Relaxed surfaces of Ga14Cu31Zn6 (R3m)

Miller indices refer to the conventional cell with roughly a = 12.2 Å, c = 15.1 Å. A slab's termination, or an adsorbate's site, needn't be the most stable one. Unless it was free, the lattice is the bulk crystal's, which may come from another functional.

A (11-20) slab with O added as an adsorbate (62 Cu, 28 Ga, 1 O and 12 Zn atoms), relaxed in RPBE with the first 69 atoms held:
103
Lattice="8.9021 0 0 -0.0206 12.5822 0 0 0 25.4241" pbc="T T F"
Ga 7.751 0.258 6.164
Ga 7.629 4.407 6.223
Cu 2.866 6.583 6.348
Ga 7.304 8.61 6.336
Cu 2.877 2.409 6.388
Cu 3.214 10.733 6.417
Zn 5.938 10.831 6.412
Zn 1.565 4.51 6.545
Ga 1.698 8.727 6.463
Cu 1.579 0.143 6.631
Cu 6.238 2.268 6.674
Cu 8.872 6.622 6.69
Ga 4.243 0.387 6.752
Cu 0.07 2.342 6.773
Cu 4.311 4.446 6.769
Cu 6.203 6.413 6.77
Cu 4.474 8.576 6.819
Cu 8.761 10.631 6.763
Ga 4.245 6.532 8.442
Zn 6.12 4.514 8.531
Zn 1.736 10.939 8.507
Cu 6.066 0.09 8.559
Cu 8.773 0.127 8.576
Ga 1.833 1.836 8.582
Cu 4.549 2.359 8.56
Cu 0.103 8.682 8.569
Cu 4.605 10.458 8.624
Cu 0.084 4.133 8.675
Cu 1.569 6.424 8.668
Cu 6.173 8.253 8.671
Cu 2.93 4.258 9.005
Ga 7.194 2.196 9.118
Cu 2.853 8.646 9.106
Ga 7.337 10.565 9.17
Ga 7.902 6.436 9.261
Cu 3.644 0.171 9.493
Cu 1.397 0.106 10.806
Cu 7.704 0.125 10.806
Cu 2.949 2.292 10.806
Zn 0.335 2.365 10.806
Ga 4.806 3.882 10.806
Cu 7.443 4.238 10.806
Ga 1.186 4.893 10.806
Cu 5.818 6.348 10.806
Cu 3.266 6.427 10.806
Ga 1.107 7.874 10.806
Cu 7.472 8.534 10.806
Zn 4.883 8.74 10.806
Cu 0.448 10.344 10.806
Ga 3.045 10.62 10.806
Cu 5.481 11.442 10.806
Cu 3.644 0.171 12.118
Ga 7.902 6.436 12.35
Ga 7.337 10.565 12.442
Ga 7.194 2.196 12.493
Cu 2.853 8.646 12.506
Cu 2.93 4.258 12.606
Cu 1.576 6.412 12.93
Cu 6.073 0.087 13.014
Cu 4.536 2.362 13.044
Cu 0.033 4.147 13.009
Zn 6.117 4.567 13.011
Cu 6.178 8.249 13.001
Cu 4.509 10.477 13.02
Zn 1.715 10.977 13.045
Cu 8.736 0.159 13.109
Ga 1.865 1.86 13.051
Cu 0.082 8.674 13.055
Ga 4.169 6.517 13.223
Ga 4.179 0.219 14.659
Cu 0.091 2.337 14.816
Cu 8.666 6.54 14.757
Cu 4.386 8.583 14.769
Cu 6.185 1.97 14.874
Cu 4.409 4.222 14.852
Zn 1.767 4.698 14.881
Cu 6.058 6.441 14.906
Ga 1.802 8.175 14.897
Zn 6.514 9.871 14.887
Cu 1.545 0.134 14.967
Cu 0.156 10.472 14.984
Cu 2.911 10.601 15.268
Ga 7.876 0.09 15.536
Cu 2.696 2.36 15.525
Ga 7.36 4.257 15.461
Cu 3.674 6.493 16.025
Zn 8.551 8.472 16.743
Cu 1.309 6.438 16.845
Cu 5.823 0.176 16.862
Cu 3.307 0.168 16.961
Cu 7.404 10.677 17.044
Cu 7.411 2.261 17.055
Zn 4.783 2.493 17.067
Cu 0.474 3.998 17.066
Cu 5.441 4.996 17.109
Cu 7.668 6.157 17.067
Cu 3.002 8.753 17.055
Ga 5.705 7.847 17.176
Ga 4.807 10.491 17.201
Ga 0.905 1.549 17.403
Ga 2.954 4.419 17.378
Ga 1.29 10.77 17.399
O 1.634 12.545 18.153

A (11-20) slab with O added as an adsorbate (62 Cu, 28 Ga, 1 O and 12 Zn atoms), relaxed in RPBE with the first 68 atoms held:
103
Lattice="8.9021 0 0 -0.0206 12.5822 0 0 0 25.4241" pbc="T T F"
Ga 1.069 1.571 5.515
Ga 3.096 4.44 5.622
Ga 4.677 10.46 5.573
Ga 1.172 11.026 5.701
Zn 4.736 2.316 5.804
Cu 3.157 0.129 5.922
Cu 7.453 2.364 5.874
Cu 0.569 4.035 5.875
Cu 5.685 4.658 5.919
Cu 7.816 6.175 5.911
Zn 0.059 8.525 5.891
Cu 2.809 8.772 5.868
Cu 7.394 10.532 5.887
Cu 1.521 6.458 6.081
Cu 5.753 0.057 6.16
Ga 6.233 8.204 6.176
Cu 4.044 6.601 6.523
Ga 8.004 0.13 7.11
Cu 2.721 2.412 7.455
Ga 7.548 4.285 7.573
Cu 2.97 10.613 7.676
Cu 1.548 0.128 7.951
Cu 6.208 1.949 8.024
Cu 6.091 6.388 8.006
Cu 0.095 2.295 8.127
Cu 4.384 4.284 8.098
Zn 1.774 4.737 8.051
Ga 1.834 8.214 8.064
Cu 4.442 8.583 8.093
Cu 0.006 10.492 8.073
Zn 6.178 10.558 8.058
Cu 8.725 6.608 8.175
Ga 4.155 0.273 8.263
Ga 4.169 6.517 9.702
Cu 8.736 0.159 9.816
Cu 6.073 0.087 9.911
Ga 1.865 1.86 9.873
Cu 4.536 2.362 9.88
Cu 0.033 4.147 9.915
Zn 6.117 4.567 9.913
Cu 6.178 8.249 9.923
Cu 0.082 8.674 9.869
Cu 4.509 10.477 9.904
Zn 1.715 10.977 9.88
Cu 1.576 6.412 9.994
Cu 2.93 4.258 10.318
Ga 7.194 2.196 10.431
Cu 2.853 8.646 10.419
Ga 7.337 10.565 10.482
Ga 7.902 6.436 10.574
Cu 3.644 0.171 10.806
Cu 1.397 0.106 12.118
Cu 7.704 0.125 12.118
Cu 2.949 2.292 12.118
Zn 0.335 2.365 12.118
Ga 4.806 3.882 12.118
Cu 7.443 4.238 12.118
Ga 1.186 4.893 12.118
Cu 5.818 6.348 12.118
Cu 3.266 6.427 12.118
Ga 1.107 7.874 12.118
Cu 7.472 8.534 12.118
Zn 4.883 8.74 12.118
Cu 0.448 10.344 12.118
Ga 3.045 10.62 12.118
Cu 5.481 11.442 12.118
Cu 3.644 0.171 13.431
Ga 7.902 6.436 13.663
Ga 7.255 2.223 13.894
Cu 2.856 4.221 13.937
Cu 2.81 8.684 13.861
Ga 7.27 10.567 13.921
Cu 6.015 0.155 14.237
Ga 1.766 1.81 14.323
Cu 0.081 4.158 14.255
Cu 1.571 6.43 14.251
Cu 6.168 8.242 14.259
Cu 0.084 8.701 14.329
Zn 1.679 11.001 14.33
Cu 8.689 0.109 14.422
Cu 4.547 2.355 14.395
Zn 6.118 4.57 14.384
Cu 4.613 10.494 14.358
Ga 4.218 6.55 14.479
Cu 4.286 4.483 16.134
Cu 4.392 8.56 16.087
Ga 4.232 0.39 16.229
Cu 0.036 2.387 16.185
Cu 6.236 2.635 16.238
Cu 6.192 6.465 16.155
Cu 8.849 6.68 16.207
Cu -0.01 10.671 16.2
Cu 1.572 0.188 16.311
Zn 1.545 4.539 16.398
Cu 3.03 10.702 16.433
Cu 2.859 2.442 16.479
Ga 1.634 8.659 16.482
Cu 2.877 6.569 16.611
Ga 7.332 8.693 16.61
Ga 7.708 4.533 16.791
Ga 7.71 0.331 16.853
Zn 5.642 10.586 16.859
O 5.864 12.515 17.313

A (11-20) slab with O added as an adsorbate (62 Cu, 28 Ga, 1 O and 12 Zn atoms), relaxed in RPBE with the first 69 atoms held:
103
Lattice="8.9021 0 0 -0.0206 12.5822 0 0 0 25.4241" pbc="T T F"
Ga 7.751 0.258 6.164
Ga 7.629 4.407 6.223
Cu 2.866 6.583 6.348
Ga 7.304 8.61 6.336
Cu 2.877 2.409 6.388
Cu 3.214 10.733 6.417
Zn 5.938 10.831 6.412
Zn 1.565 4.51 6.545
Ga 1.698 8.727 6.463
Cu 1.579 0.143 6.631
Cu 6.238 2.268 6.674
Cu 8.872 6.622 6.69
Ga 4.243 0.387 6.752
Cu 0.07 2.342 6.773
Cu 4.311 4.446 6.769
Cu 6.203 6.413 6.77
Cu 4.474 8.576 6.819
Cu 8.761 10.631 6.763
Ga 4.245 6.532 8.442
Zn 6.12 4.514 8.531
Zn 1.736 10.939 8.507
Cu 6.066 0.09 8.559
Cu 8.773 0.127 8.576
Ga 1.833 1.836 8.582
Cu 4.549 2.359 8.56
Cu 0.103 8.682 8.569
Cu 4.605 10.458 8.624
Cu 0.084 4.133 8.675
Cu 1.569 6.424 8.668
Cu 6.173 8.253 8.671
Cu 2.93 4.258 9.005
Ga 7.194 2.196 9.118
Cu 2.853 8.646 9.106
Ga 7.337 10.565 9.17
Ga 7.902 6.436 9.261
Cu 3.644 0.171 9.493
Cu 1.397 0.106 10.806
Cu 7.704 0.125 10.806
Cu 2.949 2.292 10.806
Zn 0.335 2.365 10.806
Ga 4.806 3.882 10.806
Cu 7.443 4.238 10.806
Ga 1.186 4.893 10.806
Cu 5.818 6.348 10.806
Cu 3.266 6.427 10.806
Ga 1.107 7.874 10.806
Cu 7.472 8.534 10.806
Zn 4.883 8.74 10.806
Cu 0.448 10.344 10.806
Ga 3.045 10.62 10.806
Cu 5.481 11.442 10.806
Cu 3.644 0.171 12.118
Ga 7.902 6.436 12.35
Ga 7.337 10.565 12.442
Ga 7.194 2.196 12.493
Cu 2.853 8.646 12.506
Cu 2.93 4.258 12.606
Cu 1.576 6.412 12.93
Cu 6.073 0.087 13.014
Cu 4.536 2.362 13.044
Cu 0.033 4.147 13.009
Zn 6.117 4.567 13.011
Cu 6.178 8.249 13.001
Cu 4.509 10.477 13.02
Zn 1.715 10.977 13.045
Cu 8.736 0.159 13.109
Ga 1.865 1.86 13.051
Cu 0.082 8.674 13.055
Ga 4.169 6.517 13.223
Ga 4.149 12.57 14.645
Cu 8.678 6.342 14.737
Cu 4.333 8.603 14.72
Cu 0.126 2.392 14.856
Cu 4.458 4.245 14.863
Zn 1.792 4.555 14.873
Cu 6.012 6.462 14.939
Ga 1.719 8.25 14.932
Zn 6.435 9.931 14.913
Cu 0.077 10.49 14.91
Cu 1.495 0.162 14.98
Cu 5.85 1.957 15.112
Cu 3.006 2.255 15.344
Ga 7.716 0.088 15.422
Cu 2.75 10.571 15.445
Ga 7.143 4.175 15.565
Cu 3.491 6.404 15.804
Zn 8.459 8.552 16.604
Cu 1.223 6.546 16.838
Cu 3.152 0.13 17.014
Cu 5.754 0.165 16.985
Cu 7.571 2.056 16.996
Cu 0.276 4.101 17.021
Cu 7.615 6.248 17.014
Cu 3.161 8.571 17.022
Ga 5.675 7.937 17.146
Cu 7.337 10.758 17.089
Cu 5.348 5.281 17.188
Ga 1.267 1.796 17.279
Ga 4.701 10.524 17.263
Ga 0.901 11.383 17.31
Zn 4.65 2.305 17.49
Ga 2.632 4.606 17.573
O 4.273 4.048 18.304

A (11-20) slab (62 Cu, 28 Ga and 12 Zn atoms), relaxed in RPBE with the first 69 atoms held:
102
Lattice="8.9021 0 0 -0.0206 12.5822 0 0 0 25.4241" pbc="T T F"
Ga 7.751 0.258 6.164
Ga 7.629 4.407 6.223
Cu 2.866 6.583 6.348
Ga 7.304 8.61 6.336
Cu 2.877 2.409 6.388
Cu 3.214 10.733 6.417
Zn 5.938 10.831 6.412
Zn 1.565 4.51 6.545
Ga 1.698 8.727 6.463
Cu 1.579 0.143 6.631
Cu 6.238 2.268 6.674
Cu 8.872 6.622 6.69
Ga 4.243 0.387 6.752
Cu 0.07 2.342 6.773
Cu 4.311 4.446 6.769
Cu 6.203 6.413 6.77
Cu 4.474 8.576 6.819
Cu 8.761 10.631 6.763
Ga 4.245 6.532 8.442
Zn 6.12 4.514 8.531
Zn 1.736 10.939 8.507
Cu 6.066 0.09 8.559
Cu 8.773 0.127 8.576
Ga 1.833 1.836 8.582
Cu 4.549 2.359 8.56
Cu 0.103 8.682 8.569
Cu 4.605 10.458 8.624
Cu 0.084 4.133 8.675
Cu 1.569 6.424 8.668
Cu 6.173 8.253 8.671
Cu 2.93 4.258 9.005
Ga 7.194 2.196 9.118
Cu 2.853 8.646 9.106
Ga 7.337 10.565 9.17
Ga 7.902 6.436 9.261
Cu 3.644 0.171 9.493
Cu 1.397 0.106 10.806
Cu 7.704 0.125 10.806
Cu 2.949 2.292 10.806
Zn 0.335 2.365 10.806
Ga 4.806 3.882 10.806
Cu 7.443 4.238 10.806
Ga 1.186 4.893 10.806
Cu 5.818 6.348 10.806
Cu 3.266 6.427 10.806
Ga 1.107 7.874 10.806
Cu 7.472 8.534 10.806
Zn 4.883 8.74 10.806
Cu 0.448 10.344 10.806
Ga 3.045 10.62 10.806
Cu 5.481 11.442 10.806
Cu 3.644 0.171 12.118
Ga 7.902 6.436 12.35
Ga 7.337 10.565 12.442
Ga 7.194 2.196 12.493
Cu 2.853 8.646 12.506
Cu 2.93 4.258 12.606
Cu 1.576 6.412 12.93
Cu 6.073 0.087 13.014
Cu 4.536 2.362 13.044
Cu 0.033 4.147 13.009
Zn 6.117 4.567 13.011
Cu 6.178 8.249 13.001
Cu 4.509 10.477 13.02
Zn 1.715 10.977 13.045
Cu 8.736 0.159 13.109
Ga 1.865 1.86 13.051
Cu 0.082 8.674 13.055
Ga 4.169 6.517 13.223
Ga 4.183 0.145 14.662
Cu 8.669 6.434 14.745
Cu 4.372 8.58 14.729
Cu 0.11 2.385 14.841
Cu 6.127 1.937 14.918
Cu 4.451 4.213 14.85
Zn 1.781 4.656 14.878
Cu 6.044 6.45 14.906
Ga 1.76 8.232 14.935
Zn 6.373 10.074 14.899
Cu 0.071 10.493 14.9
Cu 1.531 0.145 14.966
Cu 2.826 2.335 15.397
Cu 2.855 10.587 15.356
Ga 7.257 4.22 15.505
Ga 7.895 0.134 15.585
Cu 3.625 6.427 15.927
Zn 8.434 8.494 16.554
Cu 1.283 6.479 16.81
Cu 5.775 0.178 16.88
Cu 3.168 0.149 16.995
Cu 0.394 4.075 17.028
Cu 7.617 6.187 17.042
Cu 3.167 8.649 17.015
Cu 7.49 2.207 17.052
Zn 4.774 2.486 17.13
Cu 5.37 5.019 17.142
Ga 5.678 7.874 17.13
Cu 7.395 10.728 17.077
Ga 1.152 1.679 17.347
Ga 4.765 10.539 17.306
Ga 1.062 11.173 17.323
Ga 2.89 4.4 17.406

A (11-20) slab with CO added as an adsorbate (1 C, 62 Cu, 28 Ga, 1 O and 12 Zn atoms), relaxed in RPBE with the first 69 atoms held:
104
Lattice="8.9021 0 0 -0.0206 12.5822 0 0 0 25.4241" pbc="T T F"
Ga 7.751 0.258 6.164
Ga 7.629 4.407 6.223
Cu 2.866 6.583 6.348
Ga 7.304 8.61 6.336
Cu 2.877 2.409 6.388
Cu 3.214 10.733 6.417
Zn 5.938 10.831 6.412
Zn 1.565 4.51 6.545
Ga 1.698 8.727 6.463
Cu 1.579 0.143 6.631
Cu 6.238 2.268 6.674
Cu 8.872 6.622 6.69
Ga 4.243 0.387 6.752
Cu 0.07 2.342 6.773
Cu 4.311 4.446 6.769
Cu 6.203 6.413 6.77
Cu 4.474 8.576 6.819
Cu 8.761 10.631 6.763
Ga 4.245 6.532 8.442
Zn 6.12 4.514 8.531
Zn 1.736 10.939 8.507
Cu 6.066 0.09 8.559
Cu 8.773 0.127 8.576
Ga 1.833 1.836 8.582
Cu 4.549 2.359 8.56
Cu 0.103 8.682 8.569
Cu 4.605 10.458 8.624
Cu 0.084 4.133 8.675
Cu 1.569 6.424 8.668
Cu 6.173 8.253 8.671
Cu 2.93 4.258 9.005
Ga 7.194 2.196 9.118
Cu 2.853 8.646 9.106
Ga 7.337 10.565 9.17
Ga 7.902 6.436 9.261
Cu 3.644 0.171 9.493
Cu 1.397 0.106 10.806
Cu 7.704 0.125 10.806
Cu 2.949 2.292 10.806
Zn 0.335 2.365 10.806
Ga 4.806 3.882 10.806
Cu 7.443 4.238 10.806
Ga 1.186 4.893 10.806
Cu 5.818 6.348 10.806
Cu 3.266 6.427 10.806
Ga 1.107 7.874 10.806
Cu 7.472 8.534 10.806
Zn 4.883 8.74 10.806
Cu 0.448 10.344 10.806
Ga 3.045 10.62 10.806
Cu 5.481 11.442 10.806
Cu 3.644 0.171 12.118
Ga 7.902 6.436 12.35
Ga 7.337 10.565 12.442
Ga 7.194 2.196 12.493
Cu 2.853 8.646 12.506
Cu 2.93 4.258 12.606
Cu 1.576 6.412 12.93
Cu 6.073 0.087 13.014
Cu 4.536 2.362 13.044
Cu 0.033 4.147 13.009
Zn 6.117 4.567 13.011
Cu 6.178 8.249 13.001
Cu 4.509 10.477 13.02
Zn 1.715 10.977 13.045
Cu 8.736 0.159 13.109
Ga 1.865 1.86 13.051
Cu 0.082 8.674 13.055
Ga 4.169 6.517 13.223
Ga 4.179 0.086 14.649
Cu 8.671 6.367 14.743
Cu 0.111 2.389 14.849
Cu 4.361 8.614 14.816
Cu 6.09 1.931 14.93
Cu 4.467 4.205 14.853
Zn 1.79 4.621 14.874
Cu 6.055 6.444 14.884
Ga 1.757 8.228 14.939
Zn 6.461 10 14.861
Cu 0.125 10.48 14.94
Cu 1.527 0.154 14.957
Cu 2.883 2.306 15.376
Cu 2.794 10.57 15.408
Ga 7.855 0.115 15.528
Ga 7.203 4.19 15.548
Cu 3.589 6.414 15.831
Zn 8.364 8.463 16.454
Cu 1.27 6.462 16.796
Cu 5.778 0.203 16.904
Cu 3.179 0.153 16.982
Cu 7.529 2.155 17.043
Cu 0.377 4.086 17.025
Cu 7.615 6.162 17.047
Ga 5.696 7.835 17.108
Cu 3.135 8.596 17.131
Ga 4.796 10.527 17.112
Cu 7.39 10.728 17.06
Zn 4.802 2.52 17.158
Cu 5.324 5.084 17.154
Ga 1.201 1.724 17.318
Ga 0.981 11.334 17.345
Ga 2.881 4.388 17.403
C 2.49 8.444 18.867
O 2.206 8.334 19.979

A (11-20) slab with CO added as an adsorbate (1 C, 62 Cu, 28 Ga, 1 O and 12 Zn atoms), relaxed in RPBE with the first 68 atoms held:
104
Lattice="8.9021 0 0 -0.0206 12.5822 0 0 0 25.4241" pbc="T T F"
Ga 1.069 1.571 5.515
Ga 3.096 4.44 5.622
Ga 4.677 10.46 5.573
Ga 1.172 11.026 5.701
Zn 4.736 2.316 5.804
Cu 3.157 0.129 5.922
Cu 7.453 2.364 5.874
Cu 0.569 4.035 5.875
Cu 5.685 4.658 5.919
Cu 7.816 6.175 5.911
Zn 0.059 8.525 5.891
Cu 2.809 8.772 5.868
Cu 7.394 10.532 5.887
Cu 1.521 6.458 6.081
Cu 5.753 0.057 6.16
Ga 6.233 8.204 6.176
Cu 4.044 6.601 6.523
Ga 8.004 0.13 7.11
Cu 2.721 2.412 7.455
Ga 7.548 4.285 7.573
Cu 2.97 10.613 7.676
Cu 1.548 0.128 7.951
Cu 6.208 1.949 8.024
Cu 6.091 6.388 8.006
Cu 0.095 2.295 8.127
Cu 4.384 4.284 8.098
Zn 1.774 4.737 8.051
Ga 1.834 8.214 8.064
Cu 4.442 8.583 8.093
Cu 0.006 10.492 8.073
Zn 6.178 10.558 8.058
Cu 8.725 6.608 8.175
Ga 4.155 0.273 8.263
Ga 4.169 6.517 9.702
Cu 8.736 0.159 9.816
Cu 6.073 0.087 9.911
Ga 1.865 1.86 9.873
Cu 4.536 2.362 9.88
Cu 0.033 4.147 9.915
Zn 6.117 4.567 9.913
Cu 6.178 8.249 9.923
Cu 0.082 8.674 9.869
Cu 4.509 10.477 9.904
Zn 1.715 10.977 9.88
Cu 1.576 6.412 9.994
Cu 2.93 4.258 10.318
Ga 7.194 2.196 10.431
Cu 2.853 8.646 10.419
Ga 7.337 10.565 10.482
Ga 7.902 6.436 10.574
Cu 3.644 0.171 10.806
Cu 1.397 0.106 12.118
Cu 7.704 0.125 12.118
Cu 2.949 2.292 12.118
Zn 0.335 2.365 12.118
Ga 4.806 3.882 12.118
Cu 7.443 4.238 12.118
Ga 1.186 4.893 12.118
Cu 5.818 6.348 12.118
Cu 3.266 6.427 12.118
Ga 1.107 7.874 12.118
Cu 7.472 8.534 12.118
Zn 4.883 8.74 12.118
Cu 0.448 10.344 12.118
Ga 3.045 10.62 12.118
Cu 5.481 11.442 12.118
Cu 3.644 0.171 13.431
Ga 7.902 6.436 13.663
Cu 2.792 8.655 13.839
Ga 7.323 10.569 13.815
Ga 7.205 2.149 13.865
Cu 2.922 4.251 14.046
Cu 4.617 2.369 14.279
Cu 0.004 4.129 14.263
Zn 6.102 4.529 14.282
Cu 1.586 6.407 14.277
Cu 0.125 8.689 14.301
Zn 1.705 10.969 14.342
Cu 6.041 0.054 14.378
Cu 8.752 0.084 14.367
Ga 1.819 1.823 14.395
Ga 4.283 6.539 14.403
Cu 6.211 8.324 14.365
Cu 4.537 10.456 14.362
Cu 6.322 6.353 16.037
Cu 4.292 8.436 16.05
Cu 8.737 2.146 16.07
Ga 4.197 12.548 16.178
Cu 1.576 0.104 16.298
Zn 1.491 4.059 16.324
Cu 4.65 4.263 16.349
Cu 0.009 6.165 16.266
Cu 0.083 10.467 16.285
Cu 6.028 1.91 16.376
Cu 3.236 2.191 16.456
Cu 2.884 6.151 16.543
Ga 1.639 8.304 16.497
Zn 6.04 10.445 16.463
Cu 2.875 10.47 16.509
Ga 7.657 8.35 16.64
Ga 7.341 4.117 16.729
Ga 7.697 12.566 16.794
C 3.946 5.197 17.953
O 4.04 5.219 19.118

A (11-20) slab with CO added as an adsorbate (1 C, 62 Cu, 28 Ga, 1 O and 12 Zn atoms), relaxed in RPBE with the first 69 atoms held:
104
Lattice="8.9021 0 0 -0.0206 12.5822 0 0 0 25.4241" pbc="T T F"
Ga 7.751 0.258 6.164
Ga 7.629 4.407 6.223
Cu 2.866 6.583 6.348
Ga 7.304 8.61 6.336
Cu 2.877 2.409 6.388
Cu 3.214 10.733 6.417
Zn 5.938 10.831 6.412
Zn 1.565 4.51 6.545
Ga 1.698 8.727 6.463
Cu 1.579 0.143 6.631
Cu 6.238 2.268 6.674
Cu 8.872 6.622 6.69
Ga 4.243 0.387 6.752
Cu 0.07 2.342 6.773
Cu 4.311 4.446 6.769
Cu 6.203 6.413 6.77
Cu 4.474 8.576 6.819
Cu 8.761 10.631 6.763
Ga 4.245 6.532 8.442
Zn 6.12 4.514 8.531
Zn 1.736 10.939 8.507
Cu 6.066 0.09 8.559
Cu 8.773 0.127 8.576
Ga 1.833 1.836 8.582
Cu 4.549 2.359 8.56
Cu 0.103 8.682 8.569
Cu 4.605 10.458 8.624
Cu 0.084 4.133 8.675
Cu 1.569 6.424 8.668
Cu 6.173 8.253 8.671
Cu 2.93 4.258 9.005
Ga 7.194 2.196 9.118
Cu 2.853 8.646 9.106
Ga 7.337 10.565 9.17
Ga 7.902 6.436 9.261
Cu 3.644 0.171 9.493
Cu 1.397 0.106 10.806
Cu 7.704 0.125 10.806
Cu 2.949 2.292 10.806
Zn 0.335 2.365 10.806
Ga 4.806 3.882 10.806
Cu 7.443 4.238 10.806
Ga 1.186 4.893 10.806
Cu 5.818 6.348 10.806
Cu 3.266 6.427 10.806
Ga 1.107 7.874 10.806
Cu 7.472 8.534 10.806
Zn 4.883 8.74 10.806
Cu 0.448 10.344 10.806
Ga 3.045 10.62 10.806
Cu 5.481 11.442 10.806
Cu 3.644 0.171 12.118
Ga 7.902 6.436 12.35
Ga 7.337 10.565 12.442
Ga 7.194 2.196 12.493
Cu 2.853 8.646 12.506
Cu 2.93 4.258 12.606
Cu 1.576 6.412 12.93
Cu 6.073 0.087 13.014
Cu 4.536 2.362 13.044
Cu 0.033 4.147 13.009
Zn 6.117 4.567 13.011
Cu 6.178 8.249 13.001
Cu 4.509 10.477 13.02
Zn 1.715 10.977 13.045
Cu 8.736 0.159 13.109
Ga 1.865 1.86 13.051
Cu 0.082 8.674 13.055
Ga 4.169 6.517 13.223
Ga 4.155 0.185 14.614
Cu 0.065 2.358 14.805
Cu 8.707 6.285 14.762
Ga 1.83 8.169 14.847
Cu 4.508 8.64 14.82
Cu 6.213 1.889 14.9
Cu 4.492 4.208 14.877
Zn 1.818 4.648 14.884
Cu 6.053 6.391 14.885
Zn 6.12 10.798 14.948
Cu 1.567 0.128 15.007
Cu 0.21 10.417 15.104
Zn 7.383 8.502 15.288
Cu 2.878 10.569 15.291
Cu 2.853 2.345 15.376
Ga 7.229 4.226 15.609
Ga 8.125 0.035 15.868
Cu 3.646 6.43 15.866
Cu 5.826 0.121 16.831
Cu 1.372 6.42 16.898
Cu 3.273 0.262 16.959
Cu 0.407 4.108 16.996
Cu 7.653 6.448 17.031
Cu 2.978 8.592 17.039
Cu 7.545 2.182 17.052
Zn 4.875 2.502 17.108
Cu 7.287 10.352 17.141
Cu 5.395 5.102 17.197
Ga 1.215 1.725 17.319
Ga 5.465 7.776 17.316
Ga 0.372 8.656 17.264
Ga 4.525 10.535 17.295
Ga 2.947 4.355 17.395
C 7.564 10.66 18.955
O 7.674 10.832 20.09
